Relaxed structures: Pm-3m TaIr3(110) on P213 RuSi(110)

3 cells of TaIr3(110) on 2 of RuSi(110), with [1-11] along [1-10]; the film is strained by −1.2% and −1.2% in the plane and +0.8% along its normal. The learned potential PET-MAD placed the film on the substrate, for up to three pairs of terminations. DFT then relaxed up to 6 Å on each side of the interface, with the rest of the substrate held and the rest of the film rigid, and the same atoms of each slab alone.

The interface (45 Ir, 56 Ru, 56 Si and 15 Ta atoms), relaxed in r2SCAN+rVV10:
172
Lattice="0 6.6485 0 -9.4023 0 0 0 0 50.4" pbc="T T F"
Si -6.559 3.233 7.198
Si -1.858 3.233 7.198
Ru -8.878 2.634 7.721
Ru -4.176 2.634 7.721
Si -7.508 0.644 7.87
Si -2.806 0.644 7.87
Ru -5.184 0.105 8.468
Ru -0.482 0.105 8.468
Ru -7.497 4.997 8.593
Ru -2.796 4.997 8.593
Si -5.087 4.452 9.135
Si -0.386 4.452 9.135
Ru -6.482 2.418 9.408
Ru -1.78 2.418 9.408
Si -8.963 1.733 9.935
Si -4.262 1.733 9.935
Si -6.613 6.608 10.384
Si -1.912 6.608 10.384
Si -7.447 3.952 10.976
Si -2.746 3.952 10.976
Ru -8.857 5.855 10.98
Ru -4.156 5.855 10.98
Ru -5.256 3.335 11.792
Ru -0.555 3.335 11.792
Ru -7.604 1.663 11.866
Ru -2.903 1.663 11.866
Si -5.114 1.078 12.639
Si -0.413 1.078 12.639
Ru -6.487 5.785 12.639
Ru -1.786 5.785 12.639
Si -8.99 4.986 13.222
Si -4.288 4.986 13.222
Si -6.639 3.324 13.717
Si -1.938 3.324 13.717
Si -7.465 0.584 14.301
Si -2.763 0.584 14.301
Ru -8.838 2.525 14.301
Ru -4.136 2.525 14.301
Ru -5.266 0 15.1
Ru -0.565 0 15.1
Ru -7.616 4.986 15.164
Ru -2.915 4.986 15.164
Ru -6.487 2.461 15.963
Ru -1.786 2.461 15.963
Si -5.114 4.403 15.963
Si -0.413 4.403 15.963
Si -8.99 1.662 16.547
Si -4.288 1.662 16.547
Si -6.639 0 17.041
Si -1.938 0 17.041
Si -7.465 3.908 17.625
Si -2.763 3.908 17.625
Ru -8.838 5.85 17.625
Ru -4.136 5.85 17.625
Ru -5.266 3.324 18.424
Ru -0.565 3.324 18.424
Ru -7.616 1.662 18.488
Ru -2.915 1.662 18.488
Si -5.114 1.078 19.287
Si -0.413 1.078 19.287
Ru -6.487 5.785 19.287
Ru -1.786 5.785 19.287
Si -8.99 4.986 19.871
Si -4.288 4.986 19.871
Si -6.639 3.324 20.365
Si -1.938 3.324 20.365
Si -7.465 0.584 20.949
Si -2.763 0.584 20.949
Ru -8.838 2.525 20.949
Ru -4.136 2.525 20.949
Ru -5.266 0 21.748
Ru -0.565 0 21.748
Ru -7.616 4.986 21.813
Ru -2.915 4.986 21.813
Ru -6.487 2.461 22.611
Ru -1.786 2.461 22.611
Si -5.114 4.403 22.611
Si -0.413 4.403 22.611
Si -8.99 1.662 23.195
Si -4.288 1.662 23.195
Si -6.639 0 23.69
Si -1.938 0 23.69
Si -7.465 3.908 24.273
Si -2.763 3.908 24.273
Ru -8.838 5.85 24.273
Ru -4.136 5.85 24.273
Ru -5.254 3.308 25.092
Ru -0.559 3.297 25.083
Ru -7.607 1.67 25.151
Ru -2.919 1.664 25.153
Ru -1.802 5.749 25.851
Ru -6.476 5.782 25.881
Si -0.379 1.044 25.96
Si -5.107 1.064 25.967
Si -8.996 4.986 26.508
Si -4.293 4.979 26.537
Si -6.579 3.241 27.065
Si -1.893 3.271 27.056
Si -2.817 0.554 27.425
Si -7.433 0.614 27.543
Ru -8.857 2.557 27.641
Ru -4.171 2.539 27.695
Ru -0.559 -0.001 28.222
Ru -5.156 6.594 28.337
Ru -7.558 4.987 28.352
Ru -2.873 4.954 28.445
Si -0.365 4.501 29.315
Ru -6.664 2.181 29.425
Ru -1.8 2.465 29.378
Si -5.159 4.318 29.481
Si -3.219 0.481 29.829
Si -8.22 0.109 29.898
Ir -4.235 2.436 30.801
Ta -8.927 2.455 30.844
Ta -5.712 0.155 30.921
Ir -1.065 0.222 30.924
Ir -7.301 4.576 30.94
Ta -2.659 4.586 30.989
Ir -6.543 2.376 32.236
Ir -8.096 0.184 32.332
Ir -3.437 0.172 32.3
Ir -1.863 2.397 32.259
Ir -4.986 4.605 32.295
Ir -0.3 4.601 32.254
Ir -5.765 0.178 33.683
Ta -1.06 0.176 33.686
Ir -8.905 2.39 33.653
Ta -4.207 2.398 33.658
Ta -7.342 4.603 33.684
Ir -2.633 4.613 33.69
Ir -6.552 2.391 35.045
Ir -1.849 2.391 35.043
Ir -8.119 0.179 35.072
Ir -3.421 0.184 35.07
Ir -4.984 4.607 35.06
Ir -0.28 4.61 35.051
Ta -5.768 0.178 36.445
Ir -1.068 0.178 36.444
Ta -8.902 2.394 36.445
Ir -4.202 2.394 36.444
Ir -7.337 4.61 36.444
Ta -2.633 4.61 36.445
Ir -8.118 0.178 37.829
Ir -3.416 0.179 37.83
Ir -6.55 2.395 37.83
Ir -1.85 2.395 37.829
Ir -4.984 4.611 37.829
Ir -0.282 4.611 37.83
Ir -5.768 0.177 39.208
Ta -1.067 0.178 39.226
Ir -8.903 2.394 39.208
Ta -4.201 2.395 39.226
Ta -7.335 4.611 39.226
Ir -2.634 4.61 39.208
Ir -8.116 0.178 40.576
Ir -3.416 0.176 40.577
Ir -6.55 2.392 40.577
Ir -1.848 2.395 40.576
Ir -4.982 4.611 40.576
Ir -0.281 4.608 40.577
Ir -1.063 0.178 41.939
Ir -4.197 2.394 41.939
Ir -7.331 4.61 41.939
Ta -5.766 0.178 42.045
Ta -8.9 2.394 42.045
Ta -2.631 4.611 42.045
Ir -8.105 0.189 43.239
Ir -3.422 0.166 43.238
Ir -6.556 2.382 43.238
Ir -1.837 2.405 43.239
Ir -4.971 4.621 43.239
Ir -0.288 4.598 43.238

The strained slab of Pm-3m TaIr3(110) alone (45 Ir and 15 Ta atoms), relaxed in r2SCAN+rVV10:
60
Lattice="0 6.6485 0 -9.4023 0 0 0 0 25.6" pbc="T T F"
Ta -5.753 0.174 6.735
Ir -1.052 0.174 6.681
Ta -8.887 2.391 6.735
Ir -4.186 2.39 6.68
Ir -7.32 4.606 6.68
Ta -2.619 4.607 6.735
Ir -8.102 0.177 7.865
Ir -3.403 0.171 7.865
Ir -6.537 2.387 7.865
Ir -1.834 2.393 7.865
Ir -4.968 4.61 7.865
Ir -0.269 4.604 7.865
Ir -5.753 0.174 9.31
Ir -8.887 2.39 9.31
Ir -2.619 4.606 9.31
Ta -1.052 0.174 9.358
Ta -4.186 2.39 9.358
Ta -7.32 4.607 9.358
Ir -8.103 0.176 10.721
Ir -3.403 0.173 10.721
Ir -6.537 2.389 10.721
Ir -1.835 2.392 10.721
Ir -4.969 4.608 10.721
Ir -0.269 4.605 10.721
Ta -5.752 0.174 12.115
Ir -1.053 0.174 12.114
Ta -8.886 2.39 12.115
Ir -4.187 2.39 12.114
Ir -7.321 4.606 12.114
Ta -2.618 4.606 12.115
Ir -8.103 0.175 13.499
Ir -3.401 0.175 13.5
Ir -6.535 2.391 13.5
Ir -1.835 2.391 13.499
Ir -4.969 4.607 13.499
Ir -0.267 4.607 13.5
Ir -5.753 0.174 14.878
Ta -1.051 0.175 14.896
Ir -8.887 2.39 14.878
Ta -4.185 2.391 14.896
Ta -7.319 4.607 14.896
Ir -2.619 4.606 14.878
Ir -8.101 0.175 16.246
Ir -3.4 0.172 16.247
Ir -6.534 2.388 16.247
Ir -1.832 2.391 16.246
Ir -4.967 4.607 16.246
Ir -0.266 4.604 16.247
Ir -1.047 0.174 17.61
Ir -4.181 2.39 17.61
Ir -7.316 4.606 17.61
Ta -5.75 0.175 17.715
Ta -8.884 2.391 17.715
Ta -2.616 4.607 17.715
Ir -8.09 0.185 18.909
Ir -3.406 0.162 18.908
Ir -6.54 2.378 18.908
Ir -1.821 2.401 18.909
Ir -4.956 4.617 18.909
Ir -0.272 4.595 18.908

The strained slab of Pm-3m TaIr3(110) alone (45 Ir and 15 Ta atoms), relaxed in r2SCAN+rVV10:
60
Lattice="0 6.6485 0 -9.4023 0 0 0 0 25.6" pbc="T T F"
Ir -5.746 0.236 6.696
Ir -1.01 0.269 6.696
Ir -8.88 2.453 6.696
Ir -4.144 2.485 6.696
Ir -7.278 4.702 6.696
Ir -2.612 4.669 6.696
Ta -8.08 0.253 7.9
Ta -1.811 2.469 7.9
Ta -4.945 4.685 7.9
Ir -3.378 0.253 7.981
Ir -6.512 2.469 7.981
Ir -0.244 4.685 7.981
Ir -5.725 0.251 9.371
Ir -1.031 0.254 9.371
Ir -8.859 2.467 9.371
Ir -4.165 2.47 9.371
Ir -7.3 4.687 9.371
Ir -2.591 4.684 9.371
Ir -8.08 0.253 10.736
Ta -3.378 0.253 10.708
Ta -6.513 2.469 10.708
Ir -1.811 2.469 10.736
Ir -4.946 4.685 10.736
Ta -0.244 4.685 10.708
Ir -5.729 0.253 12.1
Ir -1.027 0.253 12.102
Ir -8.863 2.469 12.1
Ir -4.161 2.469 12.102
Ir -7.295 4.686 12.102
Ir -2.595 4.685 12.1
Ta -8.08 0.253 13.486
Ir -3.38 0.252 13.486
Ir -6.515 2.469 13.486
Ta -1.811 2.469 13.486
Ta -4.946 4.685 13.486
Ir -0.246 4.685 13.486
Ir -5.73 0.251 14.871
Ir -1.026 0.254 14.871
Ir -8.864 2.467 14.871
Ir -4.161 2.47 14.871
Ir -7.295 4.686 14.871
Ir -2.595 4.683 14.871
Ir -8.081 0.252 16.271
Ta -3.378 0.253 16.267
Ta -6.512 2.469 16.267
Ir -1.813 2.468 16.271
Ir -4.947 4.684 16.271
Ta -0.244 4.685 16.267
Ir -5.736 0.239 17.698
Ir -1.018 0.264 17.701
Ir -8.87 2.455 17.698
Ir -4.152 2.48 17.701
Ir -7.287 4.696 17.701
Ir -2.602 4.671 17.698
Ta -8.076 0.253 18.891
Ir -3.378 0.251 18.908
Ir -6.512 2.467 18.908
Ta -1.807 2.469 18.891
Ta -4.941 4.685 18.891
Ir -0.244 4.683 18.908
